Relaxed structures: Ti(0001) on LiF(001) (rock salt structure)

The metal film is strained to fit the substrate, and the learned potential PET-MAD placed it. DFT then relaxed the substrate's upper half and the film's two nearest planes, with the rest of the film rigid.

The strained film alone (48 Ti atoms), relaxed in r2SCAN+rVV10:
48
Lattice="2.8095 8.4285 0 -8.4285 5.619 0 0 0 28.9808" pbc="T T F"
Ti -6.367 7.726 16.449
Ti -0.732 1.416 16.517
Ti -1.677 6.313 16.451
Ti 1.119 7.049 16.528
Ti -2.615 11.25 16.471
Ti -2.6 3.547 16.564
Ti 0.226 4.261 16.612
Ti -7.284 4.959 16.604
Ti -4.482 5.649 16.585
Ti -3.54 8.44 16.596
Ti -0.73 9.156 16.598
Ti -5.405 10.553 16.566
Ti -2.37 1.878 18.742
Ti 0.4 2.539 18.712
Ti -4.315 3.939 18.709
Ti -1.483 4.702 18.733
Ti -6.139 6.134 18.749
Ti -3.304 6.771 18.747
Ti -0.562 7.434 18.691
Ti 2.239 8.188 18.717
Ti -5.261 8.862 18.717
Ti -2.411 9.627 18.738
Ti -4.247 11.687 18.731
Ti 1.377 5.413 18.758
Ti -0.619 1.494 21.154
Ti -2.492 3.601 21.154
Ti 0.317 4.304 21.154
Ti -7.175 5.006 21.154
Ti -4.365 5.708 21.154
Ti -1.556 6.411 21.154
Ti 1.254 7.113 21.154
Ti -6.238 7.815 21.154
Ti -3.429 8.518 21.154
Ti -0.619 9.22 21.154
Ti -5.302 10.625 21.154
Ti -2.492 11.327 21.154
Ti -2.18 1.962 23.468
Ti 0.629 2.665 23.468
Ti -4.053 4.07 23.468
Ti -1.244 4.772 23.468
Ti 1.566 5.474 23.468
Ti -5.926 6.177 23.468
Ti -3.117 6.879 23.468
Ti -0.307 7.581 23.468
Ti 2.502 8.284 23.468
Ti -4.99 8.986 23.468
Ti -2.18 9.689 23.468
Ti -4.053 11.796 23.468

The substrate's slab alone (55 F and 55 Li atoms), relaxed in r2SCAN+rVV10:
110
Lattice="2.8095 8.4285 0 -8.4285 5.619 0 0 0 28.9808" pbc="T T F"
F -1.405 1.407 5.5
F -4.215 4.216 5.5
F -1.405 4.216 5.5
F 1.404 4.216 5.5
F -7.024 7.026 5.5
F -4.215 7.026 5.5
F -1.405 7.026 5.5
F 1.404 7.026 5.5
F -4.215 9.835 5.5
F -1.405 9.835 5.5
F -4.215 12.645 5.5
Li 0 0.003 5.559
Li -2.809 2.812 5.559
Li 0 2.812 5.559
Li -5.619 5.622 5.559
Li -2.809 5.622 5.559
Li 0 5.622 5.559
Li -5.619 8.431 5.559
Li -2.809 8.431 5.559
Li 0 8.431 5.559
Li -5.619 11.241 5.559
Li -2.809 11.241 5.559
F 0 0.002 7.512
Li -1.404 1.407 7.5
F -2.809 2.812 7.512
F 0 2.812 7.512
Li -4.214 4.216 7.5
Li -1.404 4.216 7.5
Li 1.405 4.216 7.5
F -5.619 5.621 7.512
F -2.809 5.621 7.512
F 0 5.621 7.512
Li -7.023 7.026 7.5
Li -4.214 7.026 7.5
Li -1.404 7.026 7.5
Li 1.405 7.026 7.5
F -5.619 8.431 7.512
F -2.809 8.431 7.512
F 0 8.431 7.512
Li -4.214 9.835 7.5
Li -1.404 9.835 7.5
F -5.619 11.24 7.512
F -2.809 11.24 7.512
Li -4.214 12.645 7.5
Li 0 0 9.497
F -1.405 1.405 9.497
Li -2.809 2.809 9.497
Li 0 2.81 9.497
F -4.214 4.214 9.497
F -1.405 4.214 9.497
F 1.405 4.214 9.497
Li -5.619 5.619 9.497
Li -2.81 5.619 9.497
Li 0 5.619 9.497
F -7.024 7.024 9.497
F -4.214 7.024 9.497
F -1.405 7.024 9.497
F 1.405 7.024 9.497
Li -5.619 8.428 9.497
Li -2.81 8.428 9.497
Li 0 8.428 9.497
F -4.214 9.833 9.497
F -1.405 9.833 9.497
Li -5.619 11.238 9.497
Li -2.809 11.238 9.497
F -4.214 12.643 9.497
Li -1.407 1.402 11.489
F -2.812 2.807 11.477
F -0.003 2.807 11.477
Li -4.217 4.211 11.489
Li -1.407 4.211 11.489
Li 1.402 4.211 11.489
F -5.622 5.616 11.477
F -2.812 5.616 11.477
F -0.003 5.616 11.477
Li -7.027 7.021 11.489
Li -4.217 7.021 11.489
Li -1.408 7.021 11.489
Li 1.402 7.021 11.489
F -5.622 8.426 11.477
F -2.812 8.426 11.477
F -0.003 8.426 11.477
F 2.807 8.426 11.477
Li -4.217 9.83 11.489
Li -1.407 9.83 11.489
F -5.622 11.235 11.477
F -2.812 11.235 11.477
Li -4.217 12.64 11.489
Li -2.814 2.808 13.426
Li -0.004 2.808 13.426
Li -5.623 5.617 13.426
Li -2.814 5.617 13.426
Li -0.004 5.617 13.426
Li -5.623 8.427 13.426
Li -2.814 8.427 13.426
Li -0.004 8.427 13.426
Li 2.805 8.427 13.426
Li -5.623 11.236 13.426
Li -2.814 11.236 13.426
F -1.407 1.398 13.485
F -4.216 4.208 13.485
F -1.407 4.208 13.485
F 1.403 4.208 13.485
F -7.026 7.017 13.485
F -4.216 7.017 13.485
F -1.407 7.017 13.485
F 1.403 7.017 13.485
F -4.216 9.827 13.485
F -1.407 9.827 13.485
F -4.216 12.636 13.485

The strained film alone (48 Ti atoms), relaxed in r2SCAN+rVV10:
48
Lattice="2.8095 8.4285 0 -8.4285 5.619 0 0 0 28.9808" pbc="T T F"
Ti -0.512 1.169 15.8
Ti -2.385 3.276 15.8
Ti 0.424 3.978 15.8
Ti -4.258 5.383 15.8
Ti -1.449 6.085 15.8
Ti 1.361 6.788 15.8
Ti -6.131 7.49 15.8
Ti -3.322 8.193 15.8
Ti -0.512 8.895 15.8
Ti -5.195 10.3 15.8
Ti -2.385 11.002 15.8
Ti -4.258 13.109 15.8
Ti -2.193 1.594 17.98
Ti 0.616 2.296 17.98
Ti -4.066 3.701 17.98
Ti -1.257 4.403 17.98
Ti 1.553 5.106 17.98
Ti -5.939 5.808 17.98
Ti -3.13 6.511 17.98
Ti -0.32 7.213 17.98
Ti 2.489 7.915 17.98
Ti -5.003 8.618 17.98
Ti -2.193 9.32 17.98
Ti -4.066 11.427 17.98
Ti -0.414 1.214 20.403
Ti -2.287 3.321 20.403
Ti 0.523 4.023 20.403
Ti -6.969 4.726 20.403
Ti -4.16 5.428 20.403
Ti -1.35 6.13 20.403
Ti 1.459 6.833 20.403
Ti -6.033 7.535 20.403
Ti -3.223 8.237 20.403
Ti -0.414 8.94 20.403
Ti -5.096 10.345 20.403
Ti -2.287 11.047 20.403
Ti -1.974 1.682 22.716
Ti -3.847 3.789 22.716
Ti -1.038 4.492 22.716
Ti -5.72 5.896 22.716
Ti -2.911 6.599 22.716
Ti -0.101 7.301 22.716
Ti -7.593 8.003 22.716
Ti -4.784 8.706 22.716
Ti -1.974 9.408 22.716
Ti -6.657 10.813 22.716
Ti -3.847 11.515 22.716
Ti -5.72 13.622 22.716
